Relaxed crystal structures

CaAgUCl6 (P-6), relaxed in r2SCAN+rVV10:
{"group": "P-6", "cell": {"a": 7.416, "c": 4.277}, "sites": [["Ag", "1a", 0, 0, 0], ["Ca", "1d", "1/3", "2/3", 0.5], ["U", "1e", "2/3", "1/3", 0], ["Cl", "3j", 0.0846, 0.3855, 0], ["Cl", "3k", 0.3828, 0.297, 0.5]]}

NaCaUCl6 (P3), relaxed in r2SCAN+rVV10:
{"group": "P3", "cell": {"a": 7.454, "c": 4.295}, "sites": [["Na", "1a", 0, 0, 0.125], ["Ca", "1b", "1/3", "2/3", 0.3891], ["U", "1c", "2/3", "1/3", -0.1088], ["Cl", "3d", 0.0824, 0.3866, -0.1099], ["Cl", "3d", 0.3845, 0.2982, 0.3908]]}

Ag2UCl6 (P-6), relaxed in r2SCAN+rVV10:
{"group": "P-6", "cell": {"a": 7.359, "c": 4.182}, "sites": [["Ag", "1a", 0, 0, 0], ["Ag", "1d", "1/3", "2/3", 0.5], ["U", "1e", "2/3", "1/3", 0], ["Cl", "3j", 0.07, 0.3788, 0], ["Cl", "3k", 0.395, 0.299, 0.5]]}

Cu2UCl6 (P-62m), relaxed in r2SCAN+rVV10:
{"group": "P-62m", "cell": {"a": 7.347, "c": 4.138}, "sites": [["U", "1a", 0, 0, 0], ["Cu", "2c", "1/3", "2/3", 0], ["Cl", "3f", 0.391, 0, 0], ["Cl", "3g", 0.7458, 0, 0.5]]}

Ag2UCl6 (P321), relaxed in r2SCAN+rVV10:
{"group": "P321", "cell": {"a": 7.173, "c": 4.417}, "sites": [["U", "1a", 0, 0, 0], ["Ag", "2d", "1/3", "2/3", 0.408], ["Cl", "3e", 0.3781, 0, 0], ["Cl", "3f", 0.7403, 0, 0.5]]}

CaAgUCl6 (P-3), relaxed in r2SCAN+rVV10:
{"group": "P-3", "cell": {"a": 7.413, "c": 8.571}, "sites": [["Ag", "2c", 0, 0, 0.1772], ["Ca", "2d", "1/3", "2/3", 0.1272], ["U", "2d", "1/3", "2/3", 0.623], ["Cl", "6g", 0.3849, 0.2985, 0.1248], ["Cl", "6g", 0.3836, 0.3003, 0.6255]]}

AgCdUCl6 (P-1), relaxed in r2SCAN+rVV10:
{"group": "P-1", "cell": {"a": 7.003, "b": 7.51, "c": 8.499, "alpha": 87.52, "beta": 86.91, "gamma": 66.4}, "sites": [["Ag", "2i", 0.0071, 0.0123, 0.3107], ["Cd", "2i", 0.3043, 0.3824, 0.4071], ["U", "2i", 0.3277, 0.324, 0.8871], ["Cl", "2i", 0.0619, 0.6105, 0.6523], ["Cl", "2i", 0.0878, 0.6464, 0.0842], ["Cl", "2i", 0.2727, 0.1122, 0.6233], ["Cl", "2i", 0.2969, 0.0354, 0.11], ["Cl", "2i", 0.3822, 0.7054, 0.3905], ["Cl", "2i", 0.4423, 0.6753, 0.8361]]}

LaAgCdCl6 (P-3), relaxed in r2SCAN+rVV10:
{"group": "P-3", "cell": {"a": 7.488, "c": 8.308}, "sites": [["Ag", "2c", 0, 0, 0.1787], ["Cd", "2d", "1/3", "2/3", 0.1233], ["La", "2d", "1/3", "2/3", 0.6263], ["Cl", "6g", 0.3866, 0.2948, 0.117], ["Cl", "6g", 0.3861, 0.2963, 0.634]]}

AgPbUCl6 (P-3), relaxed in r2SCAN+rVV10:
{"group": "P-3", "cell": {"a": 7.472, "c": 8.841}, "sites": [["Ag", "2c", 0, 0, 0.1753], ["Pb", "2d", "1/3", "2/3", 0.133], ["U", "2d", "1/3", "2/3", 0.6209], ["Cl", "6g", 0.3806, 0.2883, 0.1338], ["Cl", "6g", 0.3831, 0.303, 0.6183]]}

Ag2UCl6 (P-3), relaxed in r2SCAN+rVV10:
{"group": "P-3", "cell": {"a": 7.458, "c": 8.144}, "sites": [["Ag", "2c", 0, 0, 0.1875], ["Ag", "2d", "1/3", "2/3", 0.1207], ["U", "2d", "1/3", "2/3", 0.6257], ["Cl", "6g", 0.3849, 0.2864, 0.1373], ["Cl", "6g", 0.3903, 0.3052, 0.6159]]}
